Relaxed structures from a DFT study of these cases, among others:
- the reaction Ga(NMe2)2* + F* + HNMe2(g) → Ga(NMe2)3* + HF(g) at a top Ga atom (originally bonded to 3 F and 2 O) on fluorinated β-Ga2O3(010), with 11.6 F per nm²
- the reaction Ga(NMe2)3* → Ga vacancy + Ga(NMe2)3(g) at a top Ga atom (originally bonded to 3 F and 2 O) on fluorinated β-Ga2O3(010), with 11.6 F per nm²
- the reaction Ga* + 3 F* → Ga vacancy + GaF3(g) at a top Ga atom (originally bonded to 3 F and 2 O) on fluorinated β-Ga2O3(010), with 11.6 F per nm²
- the reaction Ga* + 3 F* + 3 HNMe2(g) → Ga vacancy + Ga(NMe2)3(g) + 3 HF(g) at a top Ga atom (originally bonded to 3 F and 2 O) on fluorinated β-Ga2O3(010), with 11.6 F per nm²
- the vacancy left by removing a top Ga atom (originally bonded to 3 F and 2 O) and 3 F on fluorinated β-Ga2O3(010), with 11.6 F per nm²
- gaseous Ga(NMe2)3
- the reaction Ga(NMe2)2* + F* + Ga(NMe2)3(g) → Ga(NMe2)3* + GaF(NMe2)2(g) at a top Ga atom (originally bonded to 3 F and 2 O) on fluorinated β-Ga2O3(010), with 11.6 F per nm²
- the reaction Ga* + 3 F* + 2 Ga(NMe2)3(g) → Ga vacancy + 3 GaF(NMe2)2(g) at a top Ga atom (originally bonded to 3 F and 2 O) on fluorinated β-Ga2O3(010), with 11.6 F per nm²

They can include metastable forms and reference structures, such as a clean host or a free molecule. Learned potentials proposed many of the starting structures, and made any amorphous part.

A slab (C6F29Ga48H18N3O56), relaxed in r2SCAN+rVV10 with the first 48 atoms held:
160
Lattice="11.595 0 0 -2.9132 11.8541 0 0 0 30" pbc="T T F"
F 0.421 1.846 6.002
F 6.207 1.847 6.006
F 2.45 10.017 6.001
F 8.243 10.016 6
F 1.438 5.93 6.186
F 7.235 5.929 6.186
F 4.337 5.929 6.371
F 10.134 5.93 6.371
Ga 0.072 5.023 7.224
Ga 5.868 5.022 7.224
Ga 2.802 6.839 7.224
Ga 8.6 6.838 7.224
F 1.545 0.019 7.572
F 7.342 0.02 7.572
Ga 1.18 1.976 7.566
Ga 6.975 1.976 7.567
O 1.456 3.825 7.609
F 4.438 3.794 7.647
O 7.253 3.825 7.608
F 10.237 3.793 7.646
O 1.418 8.035 7.608
O 7.216 8.034 7.609
F -1.565 8.067 7.646
F 4.232 8.066 7.645
Ga 1.692 9.885 7.566
Ga 7.489 9.884 7.566
F 1.327 11.842 7.574
F 7.126 11.844 7.573
O 0.003 5.939 8.832
O 2.871 5.923 8.832
O 5.801 5.938 8.832
O 8.669 5.922 8.832
O 2.711 2.022 8.922
O 8.508 2.022 8.923
Ga 2.882 4.02 8.894
Ga 8.68 4.019 8.893
Ga -0.009 7.841 8.893
Ga 5.79 7.84 8.894
O 0.161 9.838 8.921
O 5.959 9.839 8.92
Ga 4.268 1.071 9.055
Ga 10.066 1.071 9.054
O 0.104 1.823 9.086
O 5.9 1.823 9.087
O 2.77 10.037 9.085
O 8.567 10.038 9.085
Ga -1.396 10.79 9.053
Ga 4.402 10.79 9.053
Ga -0.036 4.846 10.325
Ga 5.738 4.854 10.328
Ga 8.714 7.011 10.316
O 1.532 3.854 10.447
O 4.134 3.989 10.416
O 9.943 3.973 10.378
Ga 2.915 6.986 10.35
O -1.287 7.905 10.371
O 4.514 7.894 10.374
O 7.318 3.856 10.482
O 1.347 7.998 10.457
O 7.145 8.021 10.489
Ga 1.528 10.004 10.535
O 10.051 0.039 10.573
O 4.273 0.058 10.585
Ga 1.349 1.859 10.552
Ga 7.122 1.869 10.565
Ga 7.359 9.994 10.583
O -1.397 11.793 10.589
O 4.422 11.816 10.573
Ga 8.779 4.069 11.894
O 0.016 5.889 11.862
O 5.858 5.909 11.862
O 2.859 5.989 11.913
O 8.622 5.997 11.868
Ga -0.082 7.792 11.87
Ga 5.664 7.823 11.894
O 0.112 9.772 11.946
O 0.122 1.968 12.03
O 2.787 2.082 11.972
O 8.561 2.079 11.998
Ga 2.931 4.075 11.971
O 5.916 9.785 12.012
O 2.775 9.877 12.018
Ga 10.136 1.078 12.086
O 5.945 1.925 12.084
O 8.527 9.921 12.136
Ga 4.355 10.798 12.1
Ga 4.33 1.048 12.159
Ga -1.447 10.794 12.162
O 1.553 3.9 13.379
O 4.271 4.027 13.44
O 10.008 4.079 13.394
Ga 0.049 4.875 13.403
Ga 5.847 4.907 13.378
Ga 8.654 7.036 13.365
O 4.483 7.783 13.412
O -1.347 7.868 13.371
Ga 1.377 2 13.505
O 7.392 3.929 13.505
Ga 2.862 6.923 13.504
O 1.294 7.923 13.477
Ga 1.566 9.921 13.467
O 10.116 0.045 13.619
O 1.431 0.057 13.604
Ga 7.155 1.888 13.567
O 7.123 8 13.592
Ga 7.311 9.997 13.621
O 1.38 11.814 13.627
O 4.336 11.827 13.631
F 5.7 2.179 14.848
Ga 8.847 3.967 14.847
F 8.598 5.939 14.842
Ga -0.189 8.041 14.807
O 0.246 9.866 14.797
O 2.721 1.858 14.871
F -0.096 2.139 14.883
O 8.51 2.107 14.902
F 5.935 5.946 14.886
F -0.008 6.004 14.866
Ga 5.611 7.908 14.891
F 3.002 9.695 14.862
O 5.933 9.794 14.924
Ga -0.104 11.776 14.865
Ga 4.009 3.098 15.015
F 2.84 6.032 15.018
Ga 9.989 1.087 15.134
F 8.814 9.792 15.181
Ga 4.456 10.822 15.18
F 9.565 4.09 16.445
F 5.006 7.812 16.528
F 10.184 0.172 16.595
F 4.239 3.816 16.575
H 8.893 7.261 16.713
N -0.763 8.131 16.654
F 4.065 11.641 16.653
Ga -1.731 9.904 16.795
N -0.578 11.519 16.77
H 1.368 10.649 16.932
H 0.639 0.925 16.991
H -1.379 6.12 17.005
H 1.285 8.622 17.035
H 7.005 9.468 17.141
C -1.729 7.135 17.184
H 2.2 1.701 17.343
C 1.617 0.784 17.435
H 4.172 0.482 17.452
H 0.818 6.969 17.46
C 0.488 8.011 17.458
C 0.743 11.37 17.452
C 7.383 9.412 18.16
N 8.741 9.904 18.229
H 9.745 7.299 18.257
H 1.474 0.549 18.492
H 0.306 8.32 18.49
H 7.286 8.372 18.512
H 0.617 11.061 18.492
H 6.719 10.033 18.775
C -2.319 9.896 19.57
H -1.291 10.27 19.594
H 9.282 8.89 20.027
H 8.681 10.541 20.232

A molecule (C12Ga2H36N6), relaxed in r2SCAN+rVV10:
56
C12Ga2H36N6
Ga -0.786 -0.376 -1.188
N 1.176 -0.332 -0.731
C 1.953 0.59 -1.571
C 1.827 -1.654 -0.737
H 1.515 1.586 -1.547
H 1.958 0.244 -2.611
H 2.993 0.648 -1.231
H 1.156 -2.41 -0.329
H 2.747 -1.64 -0.144
H 2.08 -1.953 -1.758
N -1.272 -2.04 -1.859
C -0.661 -2.499 -3.088
C -2.659 -2.444 -1.79
H 0.369 -2.148 -3.169
H -1.196 -2.159 -3.992
H -0.639 -3.598 -3.128
H -3.137 -2.053 -0.89
H -2.748 -3.54 -1.76
H -3.255 -2.101 -2.654
N -1.317 1.139 -2.089
C -1.049 2.505 -1.716
C -2.119 1.034 -3.284
H -0.447 2.557 -0.804
H -1.979 3.07 -1.532
H -0.506 3.046 -2.509
H -1.628 1.507 -4.151
H -3.1 1.523 -3.168
H -2.299 -0.012 -3.537
Ga 0.77 0.252 1.167
N 0.897 2.101 1.354
C 2.126 2.805 1.055
C 0.223 2.739 2.466
H 2.696 2.305 0.273
H 2.787 2.9 1.934
H 1.916 3.829 0.708
H -0.653 2.173 2.782
H -0.116 3.75 2.194
H 0.875 2.851 3.35
N 1.587 -0.752 2.487
C 1.653 -2.182 2.643
C 2.387 -0.071 3.479
H 1.046 -2.698 1.901
H 1.293 -2.497 3.636
H 2.684 -2.562 2.546
H 3.448 -0.366 3.428
H 2.044 -0.295 4.502
H 2.336 1.01 3.341
N -1.151 -0.264 0.791
C -1.506 -1.553 1.41
C -2.174 0.734 1.138
H -1.314 -1.535 2.487
H -0.932 -2.362 0.959
H -2.566 -1.775 1.253
H -2.315 0.785 2.223
H -1.883 1.718 0.775
H -3.135 0.469 0.686

A molecule (C12Ga2H36N6), relaxed in r2SCAN+rVV10:
56
C12Ga2H36N6
Ga 0.28 -1.28 0.456
N -0.617 -2.899 0.508
C -0.073 -3.941 1.353
C -1.958 -3.214 0.087
H 0.938 -3.687 1.674
H -0.023 -4.902 0.819
H -0.681 -4.109 2.258
H -2.361 -2.455 -0.582
H -1.986 -4.171 -0.456
H -2.657 -3.313 0.936
N 0.21 -0.321 -1.303
C -0.841 -0.806 -2.211
C 1.472 -0.212 -2.048
H -0.67 -1.852 -2.488
H -0.866 -0.202 -3.124
H -1.822 -0.726 -1.741
H 1.393 0.562 -2.82
H 1.715 -1.159 -2.543
H 2.286 0.051 -1.377
N 2.051 -1.331 1.028
C 2.952 -2.188 0.285
C 2.437 -1.293 2.421
H 2.631 -2.301 -0.751
H 3.028 -3.202 0.715
H 3.971 -1.772 0.274
H 3.438 -0.852 2.536
H 2.481 -2.296 2.881
H 1.746 -0.694 3.012
Ga -0.394 1.411 -0.422
N 1.014 2.569 -0.18
C 0.852 3.993 -0.356
C 2.318 2.221 0.324
H -0.162 4.227 -0.683
H 1.554 4.395 -1.104
H 1.038 4.544 0.58
H 2.543 2.746 1.268
H 3.119 2.497 -0.383
H 2.4 1.148 0.518
N -0.755 0.301 1.222
C -2.149 -0.1 1.474
C -0.228 0.947 2.434
H -2.613 -0.481 0.565
H -2.738 0.751 1.831
H -2.193 -0.89 2.231
H 0.815 1.224 2.293
H -0.308 0.276 3.297
H -0.795 1.856 2.66
N -1.815 2.205 -1.308
C -1.535 2.691 -2.641
C -3.217 1.931 -1.13
H -2.063 3.636 -2.837
H -1.848 1.985 -3.432
H -0.466 2.881 -2.771
H -3.59 1.105 -1.765
H -3.817 2.815 -1.39
H -3.445 1.684 -0.094
